Relaxed structures from a DFT study of Ga on S's site in free-standing monolayer 2H-WS2

They can include metastable forms and reference structures, such as a clean host or a free molecule. Learned potentials proposed many of the starting structures, and made any amorphous part.

A slab (GaS71W36, charge +1), relaxed in r2SCAN+rVV10:
108
Lattice="19.0199 0 0 -9.5099 16.4717 0 0 0 19" pbc="T T F"
S -0.002 1.831 7.254
S 3.172 1.849 7.356
S 6.339 1.839 7.424
S 9.51 1.836 7.436
S 12.681 1.839 7.423
S 15.851 1.853 7.358
S -1.605 4.564 7.358
S 1.6 4.566 7.356
S 4.762 4.579 7.422
S 7.927 4.579 7.441
S 11.093 4.579 7.441
S 14.257 4.58 7.422
S -3.178 7.316 7.423
S -0.001 7.324 7.404
S 3.176 7.315 7.423
S 6.343 7.321 7.441
S 9.509 7.321 7.448
S 12.675 7.321 7.442
S -4.761 10.063 7.436
S -1.589 10.065 7.425
S 1.588 10.065 7.425
S 4.76 10.063 7.436
S 7.926 10.062 7.441
S 11.093 10.063 7.442
S -6.349 12.807 7.425
S -3.173 12.809 7.425
S 0 12.812 7.426
S 3.173 12.809 7.425
S 6.348 12.808 7.423
S 9.51 12.803 7.422
S -7.941 15.545 7.357
S 7.942 15.547 7.356
S -4.751 15.554 7.405
S -1.584 15.56 7.425
S 1.584 15.56 7.425
S 4.752 15.555 7.404
W 3.138 0.018 8.926
W 15.883 0.02 8.927
W 0.002 0.075 8.86
W -1.522 2.71 8.866
W 1.521 2.706 8.857
W -0.002 5.453 8.927
W 6.33 0.005 8.98
W 9.51 0.002 8.992
W 12.69 0.005 8.979
W 4.733 2.748 8.973
W 7.919 2.746 8.999
W 11.101 2.746 8.998
W 14.287 2.747 8.973
W 3.159 5.47 8.972
W 6.336 5.488 9.001
W 9.51 5.49 9.009
W 12.683 5.488 9.001
W 15.858 5.471 8.973
W -4.753 8.23 8.999
W -1.585 8.225 8.979
W 1.584 8.224 8.979
W 4.752 8.23 8.999
W 7.924 8.236 9.009
W 11.095 8.236 9.01
W -6.344 10.985 9
W -3.172 10.98 8.992
W 0 10.977 8.987
W 3.172 10.98 8.991
W 6.343 10.986 8.999
W 9.509 10.985 9.001
W -4.765 13.732 8.98
W -1.589 13.728 8.987
W 1.588 13.728 8.987
W 4.765 13.733 8.979
W 7.938 13.746 8.973
W 11.082 13.744 8.974
S 3.07 1.826 10.485
S 6.313 1.829 10.546
S 12.707 1.828 10.546
S 15.95 1.829 10.484
S -1.535 4.491 10.485
S 1.53 4.488 10.482
S 4.734 4.565 10.547
S 14.284 4.564 10.547
S -3.156 7.299 10.546
S -0.001 7.277 10.52
S 3.154 7.297 10.545
S -1.583 10.055 10.548
S 1.583 10.055 10.547
S -6.353 12.835 10.547
S -3.178 12.818 10.548
S 0 12.811 10.548
S 3.179 12.819 10.547
S 6.352 12.836 10.545
S 9.508 12.833 10.548
S -7.972 15.646 10.486
S -4.792 15.578 10.521
S -1.595 15.56 10.548
S 1.596 15.56 10.547
S 4.794 15.579 10.52
S 7.974 15.646 10.482
S 9.51 1.828 10.559
S 7.918 4.571 10.567
S 11.101 4.57 10.567
S 6.332 7.318 10.567
S 9.509 7.32 10.574
S 12.686 7.317 10.567
S -4.753 10.067 10.56
S 4.753 10.067 10.559
S 7.923 10.074 10.567
S 11.095 10.073 10.568
Ga 0.237 1.748 11.746

A slab (GaS71W36, charge +1), relaxed in r2SCAN+rVV10:
108
Lattice="19.0199 0 0 -9.5099 16.4717 0 0 0 19" pbc="T T F"
S -0.002 1.831 7.25
S 1.602 4.567 7.35
S 3.174 1.849 7.351
S 6.341 1.84 7.418
S 9.512 1.836 7.429
S 12.682 1.839 7.417
S 15.853 1.853 7.353
S -1.603 4.563 7.353
S 4.763 4.579 7.415
S 7.928 4.579 7.434
S 11.094 4.579 7.434
S 14.259 4.58 7.415
S -3.176 7.315 7.417
S 0 7.323 7.398
S 3.178 7.315 7.417
S 6.345 7.321 7.434
S 9.511 7.321 7.44
S 12.677 7.321 7.434
S -4.759 10.063 7.429
S -1.587 10.065 7.419
S 1.589 10.065 7.418
S 4.761 10.063 7.429
S 7.928 10.063 7.434
S 11.094 10.063 7.435
S -6.347 12.807 7.418
S -3.172 12.809 7.419
S 0.001 12.811 7.42
S 3.174 12.809 7.418
S 6.349 12.808 7.417
S 9.512 12.803 7.416
S -7.94 15.545 7.352
S 7.943 15.548 7.351
S -4.75 15.554 7.399
S -1.583 15.56 7.419
S 1.586 15.56 7.418
S 4.754 15.556 7.398
W 3.14 0.017 8.922
W 15.884 0.02 8.923
W 0.004 0.074 8.856
W -1.521 2.71 8.863
W 1.523 2.707 8.852
W -0.001 5.452 8.923
W 6.331 0.005 8.973
W 9.511 0.002 8.985
W 12.691 0.006 8.973
W 4.735 2.748 8.968
W 7.921 2.746 8.992
W 11.103 2.746 8.992
W 14.288 2.747 8.967
W -3.16 5.471 8.968
W 3.161 5.47 8.966
W 6.338 5.489 8.994
W 9.511 5.49 9.002
W 12.685 5.488 8.994
W -4.751 8.23 8.992
W -1.584 8.225 8.973
W 1.585 8.224 8.972
W 4.753 8.23 8.992
W 7.926 8.236 9.002
W 11.097 8.236 9.002
W -6.342 10.985 8.993
W -3.171 10.98 8.985
W 0.001 10.977 8.98
W 3.173 10.98 8.985
W 6.345 10.986 8.992
W 9.511 10.985 8.994
W -7.936 13.743 8.969
W -4.763 13.732 8.974
W -1.587 13.728 8.981
W 1.59 13.728 8.98
W 4.766 13.733 8.972
W 7.939 13.746 8.966
S 3.073 1.826 10.48
S 6.316 1.829 10.54
S 12.708 1.829 10.54
S 15.949 1.83 10.479
S -1.534 4.492 10.48
S 1.534 4.489 10.477
S 4.737 4.566 10.541
S 14.285 4.564 10.541
S -3.154 7.298 10.54
S 0 7.277 10.514
S 3.156 7.297 10.539
S -1.582 10.055 10.541
S 1.584 10.055 10.541
S -6.35 12.834 10.54
S -3.177 12.818 10.541
S 0.001 12.811 10.542
S 3.18 12.819 10.541
S 6.354 12.836 10.539
S 9.509 12.833 10.541
S -7.97 15.644 10.481
S -4.79 15.577 10.515
S -1.594 15.56 10.541
S 1.597 15.56 10.541
S 4.794 15.579 10.514
S 7.975 15.644 10.478
S 9.512 1.828 10.552
S 7.92 4.571 10.56
S 11.103 4.571 10.56
S 6.334 7.318 10.56
S 9.511 7.321 10.566
S 12.688 7.317 10.56
S -4.752 10.066 10.553
S 4.754 10.067 10.552
S 7.925 10.074 10.56
S 11.097 10.073 10.561
Ga 0.329 1.73 11.75

A slab (GaS71W36, net moment 1 μB), relaxed in r2SCAN+rVV10:
108
Lattice="19.0199 0 0 -9.5099 16.4717 0 0 0 19" pbc="T T F"
S 0.015 1.822 7.386
S 1.604 4.6 7.449
S 7.915 15.529 7.45
S 3.177 1.839 7.468
S 6.342 1.836 7.531
S 9.514 1.835 7.548
S 12.688 1.838 7.537
S 15.864 1.847 7.483
S -1.592 4.553 7.484
S 4.768 4.58 7.518
S 7.934 4.576 7.547
S 14.27 4.573 7.542
S -3.173 7.309 7.539
S -0.004 7.333 7.507
S 3.178 7.33 7.516
S 6.348 7.321 7.539
S -4.758 10.06 7.55
S -1.593 10.068 7.535
S 1.582 10.072 7.525
S 4.757 10.065 7.53
S 7.929 10.059 7.539
S 11.099 10.058 7.549
S -6.345 12.807 7.533
S -3.176 12.812 7.54
S -0.008 12.815 7.535
S 3.163 12.81 7.525
S 6.337 12.8 7.517
S 9.513 12.799 7.52
S -7.931 15.549 7.471
S -4.759 15.558 7.523
S -1.589 15.561 7.539
S 1.578 15.561 7.534
S 4.741 15.553 7.505
S 11.103 4.575 7.555
S 9.518 7.317 7.554
S 12.684 7.315 7.556
W 3.135 0.021 9.046
W 15.871 -0.001 9.036
W 18.967 0.036 8.967
W -1.493 2.687 9
W 1.533 2.772 8.965
W 0.012 5.471 9.037
W 6.327 0.006 9.093
W 9.507 0.002 9.104
W 12.687 0.001 9.088
W 7.921 2.745 9.107
W 11.105 2.743 9.111
W 14.295 2.739 9.09
W 4.736 2.751 9.071
W -3.15 5.466 9.091
W 3.166 5.487 9.064
W 6.34 5.491 9.099
W 9.515 5.488 9.116
W 12.692 5.483 9.116
W -4.748 8.228 9.113
W -1.583 8.229 9.089
W 1.585 8.233 9.078
W 4.755 8.235 9.093
W 7.927 8.235 9.108
W 11.1 8.233 9.118
W -6.342 10.985 9.109
W -3.173 10.982 9.105
W -0.002 10.981 9.094
W 3.169 10.981 9.09
W 6.34 10.982 9.093
W 9.51 10.982 9.1
W -4.767 13.735 9.094
W -1.592 13.73 9.1
W 1.584 13.728 9.093
W 4.757 13.727 9.077
W 7.925 13.733 9.065
W 11.08 13.742 9.074
S 15.954 1.808 10.603
S 3.069 1.852 10.589
S -1.514 4.491 10.602
S 1.553 4.532 10.599
S 4.735 4.572 10.641
S 0.006 7.29 10.627
S 3.16 7.307 10.641
S 1.584 10.058 10.649
S 3.176 12.815 10.649
S 6.346 12.826 10.641
S 9.503 12.831 10.643
S -7.995 15.637 10.589
S -4.797 15.581 10.635
S 4.783 15.566 10.626
S 7.944 15.607 10.6
S 6.31 1.835 10.653
S 9.51 1.828 10.67
S 12.71 1.822 10.658
S 7.918 4.573 10.671
S 11.105 4.568 10.678
S 14.295 4.557 10.663
S -3.148 7.297 10.66
S 6.333 7.32 10.663
S 9.51 7.32 10.677
S 12.69 7.315 10.679
S -4.753 10.067 10.671
S -1.582 10.058 10.658
S 4.752 10.067 10.655
S 7.922 10.073 10.664
S 11.093 10.073 10.672
S -6.359 12.837 10.655
S -3.181 12.82 10.662
S -0.001 12.812 10.658
S -1.598 15.562 10.661
S 1.593 15.557 10.657
Ga 0.116 1.771 11.614

A slab (GaS71W36, charge +1), relaxed in HSE06:
108
Lattice="18.9535 0 0 -9.4768 16.4142 0 0 0 19" pbc="T T F"
S -0.002 1.825 7.221
S 3.16 1.845 7.317
S 15.797 1.847 7.317
S -1.599 4.546 7.317
S 1.595 4.549 7.316
S -7.916 15.492 7.318
S 7.916 15.494 7.317
S 6.316 1.834 7.38
S 9.476 1.831 7.39
S 12.637 1.833 7.378
S 4.744 4.563 7.379
S 7.898 4.563 7.396
S 11.054 4.563 7.395
S 14.208 4.564 7.377
S -3.167 7.29 7.378
S -0.001 7.298 7.359
S 3.165 7.289 7.379
S 6.321 7.295 7.396
S 9.476 7.296 7.401
S 12.631 7.295 7.395
S -4.744 10.028 7.39
S -1.583 10.03 7.379
S 1.583 10.03 7.379
S 4.744 10.028 7.39
S 7.899 10.028 7.396
S 11.054 10.028 7.396
S -6.327 12.763 7.38
S -3.162 12.764 7.379
S 0 12.767 7.38
S 3.162 12.765 7.379
S 6.327 12.764 7.379
S 9.477 12.76 7.379
S -4.736 15.5 7.361
S -1.579 15.506 7.379
S 1.579 15.506 7.378
S 4.736 15.502 7.359
W 0.002 0.072 8.819
W -1.519 2.702 8.824
W 1.518 2.699 8.816
W 3.128 0.018 8.882
W 6.308 0.005 8.93
W 9.477 0.002 8.94
W 12.645 0.006 8.928
W 15.826 0.02 8.881
W 4.717 2.739 8.927
W 7.892 2.737 8.949
W 11.062 2.737 8.947
W 14.236 2.738 8.924
W -0.002 5.435 8.881
W 3.148 5.451 8.926
W 12.639 5.47 8.95
W 15.803 5.452 8.925
W -4.736 8.202 8.948
W -1.58 8.196 8.929
W 1.578 8.196 8.929
W 4.735 8.202 8.949
W -6.322 10.947 8.949
W -3.161 10.942 8.941
W 0 10.939 8.935
W 3.16 10.942 8.94
W 6.321 10.948 8.948
W -4.748 13.684 8.93
W -1.583 13.68 8.936
W 1.583 13.681 8.935
W 4.748 13.685 8.929
W 7.91 13.697 8.926
W 11.043 13.696 8.928
W 6.314 5.47 8.952
W 9.477 5.471 8.958
W 7.896 8.208 8.958
W 11.056 8.208 8.958
W 9.476 10.947 8.952
S 3.063 1.819 10.436
S 15.888 1.822 10.435
S -1.531 4.48 10.435
S 1.526 4.477 10.434
S -7.941 15.588 10.437
S 7.942 15.589 10.434
S 6.294 1.822 10.493
S 9.478 1.822 10.503
S 12.661 1.822 10.491
S 14.233 4.549 10.494
S 4.72 4.551 10.496
S 7.892 4.556 10.512
S 11.062 4.555 10.511
S -3.145 7.274 10.491
S -0.001 7.254 10.466
S 3.143 7.274 10.492
S 6.311 7.293 10.512
S 9.477 7.295 10.518
S 12.642 7.292 10.511
S -4.736 10.031 10.504
S -1.577 10.021 10.492
S 1.577 10.021 10.492
S 4.736 10.033 10.504
S 7.896 10.038 10.512
S 11.057 10.038 10.512
S -6.329 12.788 10.493
S -3.166 12.773 10.492
S 0 12.767 10.492
S 3.167 12.774 10.491
S 6.328 12.791 10.492
S 9.475 12.787 10.496
S -4.773 15.522 10.468
S -1.589 15.505 10.492
S 1.59 15.506 10.491
S 4.774 15.524 10.466
Ga 0.26 1.722 11.779

A slab (GaS71W36, net moment 1 μB), relaxed in HSE06:
108
Lattice="18.9535 0 0 -9.4768 16.4142 0 0 0 19" pbc="T T F"
S 0.015 1.817 7.361
S 3.166 1.832 7.439
S 1.599 4.585 7.42
S -7.904 15.494 7.442
S 7.886 15.473 7.42
S 6.319 1.83 7.499
S 9.48 1.829 7.513
S 12.644 1.832 7.505
S 15.81 1.841 7.454
S -1.586 4.536 7.455
S 4.751 4.564 7.487
S 7.906 4.56 7.513
S 11.064 4.559 7.52
S 14.221 4.557 7.51
S -3.162 7.283 7.506
S -0.004 7.308 7.476
S 3.167 7.304 7.486
S 6.326 7.296 7.505
S 9.484 7.291 7.519
S 12.64 7.289 7.521
S -4.742 10.025 7.515
S -1.587 10.033 7.502
S 1.576 10.037 7.493
S 4.74 10.03 7.498
S 7.901 10.025 7.506
S 11.06 10.024 7.514
S -6.324 12.763 7.5
S -3.166 12.768 7.505
S -0.008 12.77 7.501
S 3.152 12.766 7.492
S 6.315 12.755 7.486
S 9.479 12.755 7.489
S -4.744 15.505 7.49
S -1.584 15.507 7.505
S 1.573 15.507 7.5
S 4.725 15.498 7.474
W 18.899 0.033 8.934
W 1.531 2.765 8.931
W 3.124 0.021 9.012
W 15.814 -0.001 9.001
W -1.491 2.68 8.968
W 4.72 2.742 9.036
W 0.011 5.453 9.002
W 3.155 5.469 9.03
W 1.58 8.205 9.041
W 4.74 13.679 9.041
W 7.897 13.684 9.031
W 11.041 13.693 9.039
W 6.305 0.007 9.055
W 9.474 0.002 9.064
W 12.642 0.001 9.05
W 7.893 2.736 9.068
W 11.066 2.734 9.072
W 14.245 2.73 9.055
W -3.139 5.447 9.055
W 6.318 5.472 9.061
W 9.482 5.469 9.077
W 12.647 5.465 9.077
W -4.731 8.199 9.074
W -1.577 8.201 9.052
W 4.738 8.207 9.056
W 7.9 8.206 9.07
W 11.061 8.204 9.078
W -6.321 10.947 9.07
W -3.162 10.944 9.066
W -0.003 10.943 9.056
W 3.157 10.943 9.053
W 6.318 10.944 9.057
W 9.476 10.943 9.063
W -4.751 13.687 9.056
W -1.587 13.682 9.061
W 1.577 13.68 9.055
S 3.062 1.846 10.551
S 6.289 1.829 10.611
S 9.477 1.822 10.626
S 12.664 1.816 10.616
S 15.895 1.801 10.566
S -1.51 4.479 10.565
S 1.548 4.519 10.562
S 14.243 4.543 10.623
S 4.721 4.557 10.601
S 7.891 4.558 10.627
S 11.065 4.553 10.634
S -3.138 7.273 10.618
S 0.005 7.267 10.586
S 3.15 7.284 10.601
S 6.312 7.295 10.621
S 9.477 7.295 10.633
S 12.646 7.29 10.635
S -4.737 10.032 10.627
S -1.577 10.024 10.615
S 1.578 10.024 10.607
S 4.735 10.033 10.613
S 7.894 10.037 10.622
S 11.055 10.037 10.629
S -6.336 12.79 10.613
S -3.17 12.775 10.618
S -0.002 12.768 10.614
S 3.163 12.771 10.607
S 6.322 12.781 10.601
S 9.47 12.784 10.603
S -4.779 15.526 10.594
S -1.593 15.508 10.617
S 1.586 15.503 10.614
S 4.764 15.511 10.586
S -7.967 15.58 10.552
S 7.913 15.552 10.563
Ga 0.111 1.771 11.639

A slab (GaS71W36, charge -1, net moment 2 μB), relaxed in r2SCAN+rVV10:
108
Lattice="19.0199 0 0 -9.5099 16.4717 0 0 0 19" pbc="T T F"
S 0.008 1.836 7.804
S 3.205 1.82 7.769
S 6.355 1.826 7.795
S 9.513 1.827 7.803
S 12.671 1.827 7.797
S 15.823 1.818 7.766
S -1.579 4.574 7.789
S 1.592 4.604 7.772
S 4.768 4.582 7.791
S 7.935 4.578 7.802
S 11.1 4.577 7.808
S 14.268 4.576 7.806
S -3.168 7.318 7.812
S -0.001 7.318 7.808
S 3.174 7.333 7.797
S 6.347 7.328 7.804
S 9.517 7.326 7.812
S 12.685 7.323 7.816
S -4.755 10.066 7.82
S -1.588 10.063 7.814
S 1.58 10.066 7.807
S 4.755 10.069 7.806
S 7.929 10.071 7.81
S 11.099 10.071 7.816
S -6.342 12.815 7.813
S -3.172 12.807 7.813
S -0.006 12.806 7.809
S 3.161 12.805 7.802
S 6.335 12.807 7.8
S 9.513 12.817 7.808
S -1.585 15.55 7.804
S 1.576 15.55 7.8
S 4.738 15.546 7.789
S 7.905 15.543 7.769
S -7.923 15.564 7.789
S -4.754 15.554 7.804
W 18.975 0.002 9.327
W 4.768 2.745 9.346
W 17.404 2.703 9.325
W 1.634 2.764 9.316
W 3.176 5.498 9.347
W 6.328 16.468 9.343
W 3.172 0.021 9.354
W 6.344 -0.001 9.363
W 7.93 2.745 9.364
W 11.096 2.742 9.366
W 14.262 2.734 9.355
W -3.16 5.481 9.364
W 0.016 5.476 9.356
W 6.347 5.494 9.36
W 9.515 5.491 9.37
W 12.684 5.488 9.372
W -4.75 8.233 9.38
W -1.583 8.231 9.374
W 1.586 8.236 9.366
W 4.757 8.239 9.366
W 7.929 8.24 9.371
W 11.099 8.239 9.377
W -6.34 10.987 9.38
W -3.169 10.98 9.379
W -0.002 10.978 9.373
W 3.167 10.979 9.368
W 6.339 10.984 9.368
W 9.51 10.988 9.373
W -7.927 13.742 9.365
W -4.756 13.729 9.373
W -1.587 13.724 9.372
W 1.58 13.722 9.367
W 4.747 13.722 9.36
W 7.916 13.733 9.358
W -0.002 16.468 9.366
W 3.162 16.466 9.358
S 3.168 1.845 10.915
S 6.34 1.832 10.922
S 9.511 1.828 10.928
S 12.682 1.823 10.924
S 15.859 1.808 10.918
S -1.564 4.523 10.91
S 1.597 4.557 10.913
S 4.758 4.576 10.911
S 7.927 4.575 10.926
S 11.099 4.572 10.931
S 14.274 4.563 10.924
S -3.161 7.305 10.936
S 0.006 7.304 10.924
S 3.172 7.316 10.924
S 6.341 7.321 10.927
S 9.512 7.321 10.934
S 12.684 7.316 10.938
S -4.754 10.066 10.942
S -1.583 10.061 10.939
S 1.585 10.061 10.933
S 4.754 10.067 10.93
S 7.924 10.072 10.933
S 11.094 10.072 10.939
S -6.347 12.828 10.936
S -3.172 12.814 10.938
S -0.001 12.81 10.934
S 3.167 12.81 10.928
S 6.336 12.818 10.925
S 9.505 12.828 10.926
S -7.954 15.605 10.91
S -4.762 15.568 10.923
S -1.587 15.557 10.931
S 1.583 15.554 10.927
S 4.751 15.555 10.915
S 7.913 15.583 10.917
Ga 0.058 1.877 11.234

A slab (GaS71W36, charge -1, net moment 2 μB), relaxed in r2SCAN+rVV10:
108
Lattice="19.0199 0 0 -9.5099 16.4717 0 0 0 19" pbc="T T F"
S 0 1.83 7.506
S 3.181 1.829 7.553
S 6.342 1.83 7.601
S 9.51 1.83 7.611
S 12.678 1.83 7.599
S 15.841 1.829 7.552
S -1.59 4.584 7.552
S 1.59 4.584 7.552
S 4.758 4.576 7.598
S 7.925 4.574 7.612
S 11.094 4.575 7.611
S 14.263 4.576 7.596
S -3.171 7.323 7.599
S 0.001 7.326 7.59
S 3.172 7.322 7.6
S 6.34 7.321 7.612
S 9.51 7.321 7.615
S 12.68 7.321 7.611
S -4.755 10.066 7.61
S -1.585 10.069 7.605
S 1.586 10.068 7.605
S 4.756 10.065 7.611
S 7.925 10.066 7.612
S 11.096 10.066 7.612
S -6.339 12.809 7.601
S -3.168 12.81 7.606
S 0.001 12.811 7.608
S 3.169 12.809 7.606
S 6.34 12.809 7.601
S 9.511 12.809 7.598
S -7.919 15.548 7.554
S 7.921 15.548 7.553
S -4.749 15.553 7.592
S -1.582 15.555 7.606
S 1.583 15.555 7.605
S 4.751 15.553 7.591
W 0 0.035 9.076
W 3.155 0.009 9.129
W 15.867 0.009 9.127
W -1.554 2.728 9.074
W 1.555 2.728 9.074
W 4.742 2.741 9.149
W 14.278 2.741 9.147
W -3.16 5.481 9.147
W 0 5.471 9.127
W 3.16 5.481 9.148
W -7.927 13.74 9.149
W 7.929 13.739 9.149
W 6.337 0 9.161
W 9.51 -0.002 9.17
W 12.684 0 9.16
W 7.921 2.742 9.172
W 11.099 2.742 9.17
W 6.336 5.487 9.17
W 9.51 5.489 9.175
W 12.685 5.488 9.168
W -4.751 8.233 9.17
W -1.583 8.232 9.16
W 1.584 8.232 9.16
W 4.751 8.233 9.172
W 7.924 8.236 9.176
W 11.097 8.236 9.175
W -6.339 10.985 9.171
W -3.169 10.981 9.17
W 0.001 10.98 9.169
W 3.17 10.981 9.171
W 6.34 10.985 9.172
W 9.51 10.986 9.17
W -4.756 13.729 9.161
W -1.585 13.726 9.169
W 1.586 13.726 9.169
W 4.758 13.729 9.161
S 3.102 1.831 10.686
S 6.32 1.828 10.724
S 9.511 1.828 10.733
S 12.7 1.828 10.722
S 15.918 1.831 10.684
S -1.552 4.517 10.685
S 1.551 4.516 10.685
S 4.737 4.565 10.718
S 7.92 4.572 10.735
S 11.101 4.572 10.733
S 14.283 4.565 10.715
S -3.158 7.304 10.722
S 0 7.294 10.708
S 3.159 7.304 10.723
S 6.335 7.317 10.735
S 9.511 7.32 10.738
S 12.686 7.317 10.733
S -4.753 10.066 10.733
S -1.583 10.059 10.729
S 1.584 10.059 10.729
S 4.754 10.067 10.733
S 7.926 10.072 10.735
S 11.096 10.072 10.734
S -6.348 12.829 10.724
S -3.174 12.815 10.73
S 0.001 12.811 10.732
S 3.175 12.816 10.73
S 6.349 12.829 10.723
S 9.511 12.832 10.718
S -7.959 15.615 10.686
S -4.777 15.569 10.71
S -1.59 15.558 10.73
S 1.592 15.558 10.729
S 4.778 15.569 10.708
S 7.96 15.615 10.686
Ga 0.002 1.831 11.494

A slab (GaS71W36, charge -1), relaxed in r2SCAN+rVV10:
108
Lattice="19.0199 0 0 -9.5099 16.4717 0 0 0 19" pbc="T T F"
S 0.02 1.844 7.483
S 3.214 1.829 7.53
S 15.83 1.832 7.544
S 1.606 4.607 7.533
S 6.36 1.83 7.586
S 9.515 1.83 7.603
S 12.674 1.831 7.595
S -1.578 4.534 7.58
S 4.78 4.589 7.575
S 7.944 4.582 7.605
S 11.107 4.58 7.617
S 14.274 4.574 7.612
S -3.167 7.302 7.619
S -0.003 7.314 7.593
S 3.18 7.334 7.588
S 6.355 7.334 7.606
S 9.524 7.33 7.624
S 12.688 7.322 7.63
S -4.76 10.063 7.631
S -1.594 10.057 7.616
S 1.578 10.062 7.602
S 4.76 10.07 7.606
S 7.935 10.076 7.619
S 11.099 10.074 7.631
S -6.355 12.823 7.62
S -3.18 12.805 7.616
S -0.012 12.802 7.605
S 3.158 12.8 7.596
S 6.341 12.808 7.599
S 9.514 12.822 7.615
S -1.589 15.549 7.6
S 1.57 15.549 7.594
S 4.724 15.538 7.566
S 7.922 15.543 7.55
S -7.958 15.586 7.583
S -4.758 15.553 7.591
W 1.606 2.747 9.036
W 3.164 0.043 9.124
W 18.909 0.105 9.093
W 17.456 2.597 9.087
W 4.763 2.752 9.125
W 0.031 5.457 9.126
W 3.18 5.49 9.126
W 4.746 13.723 9.15
W 3.162 16.464 9.148
W 6.322 16.463 9.111
W 6.335 0.002 9.154
W 7.93 2.746 9.162
W 11.1 2.741 9.169
W 14.274 2.729 9.154
W -3.148 5.456 9.164
W 6.351 5.496 9.158
W 9.52 5.492 9.178
W 12.693 5.483 9.183
W -4.744 8.227 9.191
W -1.579 8.219 9.172
W 1.585 8.227 9.156
W 4.758 8.238 9.164
W 7.932 8.244 9.179
W 11.103 8.241 9.192
W -6.342 10.995 9.191
W -3.172 10.978 9.184
W -0.004 10.973 9.171
W 3.166 10.976 9.164
W 6.34 10.988 9.172
W 9.511 10.997 9.185
W -4.765 13.738 9.172
W -1.592 13.724 9.17
W 1.577 13.72 9.16
W 7.918 13.746 9.157
W -7.942 13.765 9.167
W -0.005 16.468 9.162
S 6.327 1.835 10.711
S 9.509 1.826 10.727
S 12.692 1.816 10.72
S 15.891 1.78 10.702
S 3.128 1.859 10.673
S -1.524 4.445 10.668
S 1.59 4.514 10.671
S 14.291 4.549 10.73
S 4.753 4.573 10.698
S 7.925 4.574 10.728
S 11.104 4.566 10.739
S -3.147 7.285 10.738
S 0.011 7.277 10.71
S 3.168 7.303 10.713
S 6.34 7.32 10.729
S 9.513 7.322 10.745
S -4.753 10.066 10.75
S -1.581 10.052 10.737
S 1.584 10.052 10.726
S 4.752 10.066 10.729
S 7.922 10.078 10.741
S -6.357 12.849 10.739
S -3.178 12.819 10.737
S -0.003 12.808 10.729
S 3.166 12.81 10.72
S 6.335 12.83 10.722
S 9.502 12.849 10.733
S -4.783 15.585 10.71
S -1.596 15.56 10.725
S 1.583 15.553 10.719
S 4.753 15.556 10.699
S 7.904 15.625 10.703
S -8 15.678 10.67
S 12.691 7.313 10.75
S 11.094 10.079 10.751
Ga 0.18 1.939 11.517

A slab (GaS71W36, charge -1, net moment 2 μB), relaxed in HSE06:
108
Lattice="18.9535 0 0 -9.4768 16.4142 0 0 0 19" pbc="T T F"
S 0 1.824 7.483
S 3.172 1.823 7.529
S 15.781 1.823 7.528
S -1.586 4.572 7.528
S 1.585 4.572 7.528
S -7.889 15.491 7.529
S 7.89 15.491 7.528
S 6.321 1.825 7.578
S 9.476 1.825 7.59
S 12.632 1.825 7.578
S 4.742 4.562 7.576
S 7.898 4.56 7.592
S 11.055 4.56 7.591
S 14.211 4.562 7.575
S -3.162 7.298 7.578
S 0 7.302 7.568
S 3.162 7.298 7.578
S 6.319 7.296 7.592
S 9.477 7.295 7.596
S 12.635 7.296 7.591
S -4.739 10.03 7.59
S -1.58 10.034 7.584
S 1.58 10.034 7.584
S 4.739 10.03 7.59
S 7.897 10.03 7.592
S 11.057 10.029 7.592
S -6.317 12.763 7.578
S -3.157 12.765 7.584
S 0 12.767 7.586
S 3.157 12.765 7.584
S 6.317 12.763 7.578
S 9.477 12.762 7.576
S -4.732 15.499 7.569
S -1.577 15.501 7.584
S 1.577 15.501 7.584
S 4.733 15.499 7.568
W 0 0.029 9.043
W -1.555 2.721 9.043
W 1.554 2.721 9.043
W 3.144 0.009 9.1
W 6.315 0 9.134
W 9.477 -0.001 9.144
W 12.639 0 9.133
W 15.81 0.009 9.099
W 4.726 2.732 9.122
W 7.894 2.734 9.146
W 11.06 2.734 9.145
W 14.227 2.732 9.121
W -3.15 5.463 9.121
W 0 5.453 9.099
W 3.15 5.463 9.121
W 6.314 5.469 9.145
W 12.639 5.469 9.144
W -4.735 8.205 9.145
W -1.578 8.204 9.133
W 1.578 8.204 9.134
W 4.735 8.205 9.146
W -6.318 10.947 9.146
W -3.158 10.943 9.144
W 0 10.942 9.143
W 3.158 10.943 9.144
W 6.318 10.947 9.146
W 9.477 10.947 9.144
W -7.9 13.691 9.121
W -4.74 13.681 9.134
W -1.58 13.679 9.143
W 1.58 13.679 9.143
W 4.741 13.681 9.134
W 7.901 13.691 9.121
W 9.477 5.47 9.152
W 7.896 8.208 9.152
W 11.057 8.208 9.152
S 3.092 1.825 10.654
S 6.298 1.822 10.692
S 9.477 1.822 10.703
S 12.656 1.822 10.691
S 15.861 1.825 10.653
S -1.547 4.502 10.653
S 1.547 4.501 10.653
S 4.72 4.549 10.686
S 14.233 4.549 10.685
S 7.891 4.556 10.705
S 11.062 4.556 10.705
S -3.148 7.278 10.692
S 0 7.268 10.676
S 3.147 7.279 10.692
S 6.312 7.292 10.705
S 9.477 7.295 10.709
S 12.642 7.292 10.705
S -4.737 10.031 10.703
S -1.578 10.024 10.698
S 1.578 10.024 10.698
S 4.737 10.032 10.703
S 7.897 10.038 10.705
S 11.056 10.038 10.705
S -6.326 12.785 10.692
S -3.164 12.771 10.698
S 0 12.766 10.7
S 3.164 12.771 10.698
S 6.327 12.785 10.692
S 9.477 12.788 10.686
S -4.761 15.515 10.677
S -1.586 15.504 10.698
S 1.586 15.504 10.698
S 4.762 15.516 10.676
S -7.931 15.559 10.653
S 7.931 15.56 10.653
Ga -0.001 1.824 11.517
